Relaxed crystal structures

CsRuO3(ClO3) (R-3m), relaxed in r2SCAN:
{"group": "R-3m", "cell": {"a": 5.3, "c": 43.578}, "sites": [["Cs", "6c", 0, 0, 0.0736], ["Ru", "6c", 0, 0, 0.1667], ["Cl", "6c", 0, 0, 0.358], ["O", "18h", 0.151, 0.849, 0.3701], ["O", "18h", 0.1665, 0.8335, 0.8596]]}

CsRuO3(ClO3) (P-1), relaxed in r2SCAN:
{"group": "P-1", "cell": {"a": 4.886, "b": 4.78, "c": 18.148, "alpha": 98.19, "beta": 96.42, "gamma": 90.19}, "sites": [["Cs", "2i", 0.2908, 0.3104, 0.1048], ["Cl", "2i", 0.7839, 0.802, 0.0891], ["Ru", "2i", -0.0294, -0.1856, 0.3015], ["O", "2i", 0.7602, 0.5723, 0.2455], ["O", "2i", 0.1555, -0.0245, 0.2458], ["O", "2i", 0.7829, 0.0537, 0.3503], ["O", "2i", 0.1865, 0.6494, 0.3595], ["O", "2i", 0.7341, 0.6165, 0.4662], ["O", "2i", 0.7466, 0.8207, 0.5139]]}

CsClO4 (Pnma), no spin, relaxed in r2SCAN:
{"group": "Pnma", "cell": {"a": 9.945, "b": 5.951, "c": 7.854}, "sites": [["Cs", "4c", 0.1872, 0.25, 0.1621], ["Cl", "4c", 0.0602, 0.25, 0.6962], ["O", "4c", 0.1644, 0.25, 0.5675], ["O", "4c", 0.9288, 0.25, 0.6182], ["O", "8d", 0.0749, 0.0515, 0.8026]]}

CsRuO3(ClO3) (P-1), relaxed in r2SCAN:
{"group": "P-1", "cell": {"a": 5.998, "b": 6.005, "c": 15.479, "alpha": 75.29, "beta": 97.75, "gamma": 122.86}, "sites": [["Cs", "2i", 0.6582, 0.2538, 0.1219], ["Cl", "2i", 0.3384, 0.5932, 0.1082], ["Ru", "2i", 0.3166, 0.4298, 0.3292], ["O", "2i", 0.2901, 0.3283, 0.4413], ["O", "2i", 0.3479, 0.2083, 0.2915], ["O", "2i", 0.037, 0.4243, 0.2913], ["O", "2i", 0.5869, 0.7467, 0.3047], ["O", "2i", 0.2329, -0.208, 0.459], ["O", "2i", 0.7651, 0.2589, 0.4606]]}

CsRuO4Cl (F-43m), no spin, relaxed in r2SCAN:
{"group": "F-43m", "cell": {"a": 8.271}, "sites": [["Ru", "4a", 0, 0, 0], ["Cs", "4b", 0.5, 0.5, 0.5], ["Cl", "4d", 0.75, 0.75, 0.75], ["O", "16e", 0.1177, 0.1177, 0.1177]]}

CsRuO3(ClO3) (P21), relaxed in r2SCAN:
{"group": "P2_1", "cell": {"a": 5.805, "b": 8.265, "c": 29.783, "beta": 89.99}, "sites": [["Ru", "2a", 0.75, -0.0001, 0.0493], ["Cs", "2a", 0.75, 0.5007, 0.0493], ["Cl", "2a", 0.25, 0.2496, 0.0494], ["O", "2a", 0.75, 0.1174, 0.003], ["O", "2a", 0.75, 0.1174, 0.0956], ["O", "2a", 0.987, 0.8818, 0.0493], ["O", "2a", 0.5131, 0.8818, 0.0493], ["Ru", "2a", 0.25, 0.5, 0.1482], ["Cs", "2a", 0.2501, 0.0013, 0.148], ["Cl", "2a", 0.7501, 0.7491, 0.1478], ["O", "2a", 0.25, 0.6176, 0.1019], ["O", "2a", 0.25, 0.6172, 0.1945], ["O", "2a", 0.4868, 0.3817, 0.1482], ["O", "2a", 0.0132, 0.3817, 0.1482], ["Ru", "2a", 0.7502, -0.0001, 0.2463], ["Cs", "2a", 0.7497, 0.4992, 0.2469], ["Cl", "2a", 0.2499, 0.2497, 0.2477], ["O", "2a", 0.7501, 0.1191, 0.2003], ["O", "2a", 0.7502, 0.1172, 0.2927], ["O", "2a", 0.9882, 0.8827, 0.2455], ["O", "2a", 0.5124, 0.8826, 0.2455], ["Ru", "2a", 0.2488, 0.4987, 0.3487], ["Cs", "2a", 0.2507, 0.9889, 0.3405], ["Cl", "2a", 0.7506, 0.758, 0.3405], ["O", "2a", 0.25, 0.6089, 0.301], ["O", "2a", 0.2489, 0.6226, 0.3936], ["O", "2a", 0.4827, 0.3778, 0.3508], ["O", "2a", 0.014, 0.3787, 0.3506], ["O", "2a", 0.2477, -0.0865, 0.4613], ["O", "2a", 0.2608, 0.3268, 0.4573], ["O", "2a", 0.6489, 0.1096, 0.4219], ["O", "2a", 0.8562, 0.1122, 0.4219], ["O", "2a", 0.2533, 0.4227, 0.4878], ["O", "2a", 0.2414, 0.7958, 0.4851], ["O", "2a", 0.7464, 0.4949, 0.4347], ["O", "2a", 0.7324, 0.6115, 0.4588]]}

CsRuO3(ClO3) (C2), relaxed in r2SCAN:
{"group": "C2", "cell": {"a": 8.316, "b": 8.364, "c": 10.058, "beta": 91.93}, "sites": [["Cs", "4c", 0.2452, 0, 0.303], ["Ru", "4c", 0.2391, 0.5034, 0.29], ["Cl", "2a", 0, 0.2126, 0], ["Cl", "2b", 0, 0.7531, 0.5], ["O", "4c", 0.0272, 0.3121, 0.8844], ["O", "4c", 0.1216, 0.6246, 0.1954], ["O", "4c", 0.1238, 0.3889, 0.3872], ["O", "4c", 0.1341, 0.1173, 0.6155], ["O", "4c", 0.1399, 0.114, 0.0268], ["O", "4c", 0.1513, 0.8852, 0.8073]]}

CsRuO3(ClO3) (P-1), relaxed in r2SCAN:
{"group": "P-1", "cell": {"a": 5.237, "b": 6.353, "c": 12.411, "alpha": 99.47, "beta": 106.33, "gamma": 89.94}, "sites": [["Cs", "2i", 0.1392, 0.2996, 0.1687], ["Ru", "2i", 0.6644, 0.7842, 0.1323], ["O", "2i", 0.9715, 0.7671, 0.1053], ["O", "2i", 0.4276, 0.7536, 0.0025], ["O", "2i", 0.6346, 1.0287, 0.21], ["O", "2i", 0.6453, 0.5904, 0.2129], ["Cl", "2i", -0.0995, 0.5319, 0.4212], ["O", "2i", 0.2583, 0.012, 0.3878], ["O", "2i", 0.3457, 0.8403, 0.3643]]}

CsRuO3(ClO3) (P1), relaxed in r2SCAN:
{"group": "P1", "cell": {"a": 5.741, "b": 12.97, "c": 10.589, "alpha": 78.03, "beta": 74.16, "gamma": 77.16}, "sites": [["Ru", "1a", 0.6, 0.6, 0.2], ["Cs", "1a", 0.3831, 0.8899, 0.3445], ["Cl", "1a", -0.0085, 0.7631, 0.2546], ["O", "1a", 0.5961, 0.7159, 0.0917], ["O", "1a", 0.5073, 0.6265, 0.3576], ["O", "1a", 0.8879, 0.5296, 0.1747], ["O", "1a", 0.4091, 0.5291, 0.1747], ["Ru", "1a", 0.1909, 0.21, 0.4033], ["Cs", "1a", -0.0055, 0.5156, 0.4946], ["Cl", "1a", 0.5917, 0.36, 0.4563], ["O", "1a", 0.1911, 0.3214, 0.2893], ["O", "1a", 0.1015, 0.2403, 0.5589], ["O", "1a", 0.4756, 0.1349, 0.3793], ["O", "1a", 0.0008, 0.1354, 0.3831], ["Ru", "1a", 0.7882, 0.8095, 0.6126], ["Cs", "1a", 0.5999, 0.1225, 0.673], ["Cl", "1a", 0.1825, 0.9649, 0.6675], ["O", "1a", 0.786, 0.9245, 0.5022], ["O", "1a", 0.6947, 0.8399, 0.7681], ["O", "1a", 0.078, 0.7399, 0.5841], ["O", "1a", 0.5968, 0.74, 0.5841], ["Ru", "1a", 0.3929, 0.4236, 0.7879], ["Cs", "1a", 0.1811, 0.7201, 0.9137], ["Cl", "1a", 0.7933, 0.5854, 0.8254], ["O", "1a", 0.3933, 0.5368, 0.6758], ["O", "1a", 0.2999, 0.4532, 0.9433], ["O", "1a", 0.6773, 0.3486, 0.7682], ["O", "1a", 0.2028, 0.3492, 0.7678], ["O", "1a", 0.8259, 0.3324, 0.0429], ["O", "1a", 0.793, 0.2708, 0.1456], ["O", "1a", 0.9636, 0.1472, 0.8958], ["O", "1a", 0.921, 0.092, 0.0033], ["O", "1a", 0.3908, 0.1956, -0.0013], ["O", "1a", 0.327, 0.1499, 0.1103], ["O", "1a", 0.3877, 0.9407, 0.9952], ["O", "1a", 0.595, 0.9477, 0.9932]]}

CsRuO3(ClO3) (P-1), relaxed in r2SCAN:
{"group": "P-1", "cell": {"a": 7.606, "b": 7.668, "c": 13.323, "alpha": 74.19, "beta": 74.66, "gamma": 82.48}, "sites": [["Cs", "2i", 0.1045, 0.3961, 0.2006], ["Cs", "2i", 0.334, 0.9785, 0.8851], ["Ru", "2i", 0.0701, 0.7743, 0.3964], ["Ru", "2i", 0.4522, 0.7335, 0.5857], ["Cl", "2i", 0.1174, 0.9614, 0.1506], ["Cl", "2i", 0.3421, 0.4712, 0.8961], ["O", "2i", 0.0568, 0.6728, 0.5282], ["O", "2i", 0.1007, 0.9954, 0.3791], ["O", "2i", 0.1285, 0.2542, 0.629], ["O", "2i", 0.2026, 0.5815, 0.953], ["O", "2i", 0.2486, 0.6676, 0.326], ["O", "2i", 0.2613, 0.3931, 0.8325], ["O", "2i", 0.2867, 0.8279, 0.671], ["O", "2i", 0.3406, 0.251, 0.3959], ["O", "2i", 0.4143, 0.5149, 0.6048], ["O", "2i", 0.4171, 0.328, 0.9717], ["O", "2i", 0.4468, 0.8451, 0.4583], ["O", "2i", 0.4852, 0.5859, 0.8248]]}

RuO4 (C2/c), no spin, relaxed in r2SCAN:
{"group": "C2/c", "cell": {"a": 9.349, "b": 4.42, "c": 8.464, "beta": 116.54}, "sites": [["Ru", "4e", 0, 0.2542, 0.25], ["O", "8f", 0.1169, 0.034, 0.1937], ["O", "8f", 0.1153, 0.4745, 0.4224]]}

CsRuO3(ClO3) (P-1), relaxed in r2SCAN:
{"group": "P-1", "cell": {"a": 5.19, "b": 11.067, "c": 12.579, "alpha": 73.09, "beta": 87.7, "gamma": 88.25}, "sites": [["Cs", "2i", 0.0132, 0.1939, 0.0586], ["Cs", "2i", 0.0158, 0.7805, 0.4127], ["Ru", "2i", 0.196, 0.5077, 0.7265], ["Ru", "2i", 0.4438, 0.1346, 0.3496], ["Cl", "2i", 0.2525, 0.4999, 1.0017], ["Cl", "2i", 0.4771, 0.1386, 0.8201], ["O", "2i", 0.0425, 0.6388, 0.7418], ["O", "2i", 0.0506, 0.3781, 0.8093], ["O", "2i", 0.1259, 0.0985, 0.373], ["O", "2i", 0.17, 0.5071, 0.5924], ["O", "2i", 0.2229, 0.0841, 0.8375], ["O", "2i", 0.3316, 0.9543, 0.1936], ["O", "2i", 0.3784, 0.0019, 0.6082], ["O", "2i", 0.4631, 0.8181, 0.0862], ["O", "2i", 0.4795, 0.2446, 0.719], ["O", "2i", 0.4905, 0.4903, 0.246], ["O", "2i", 0.4873, 0.764, 0.576], ["O", "2i", 0.5161, 0.2068, 0.2134]]}
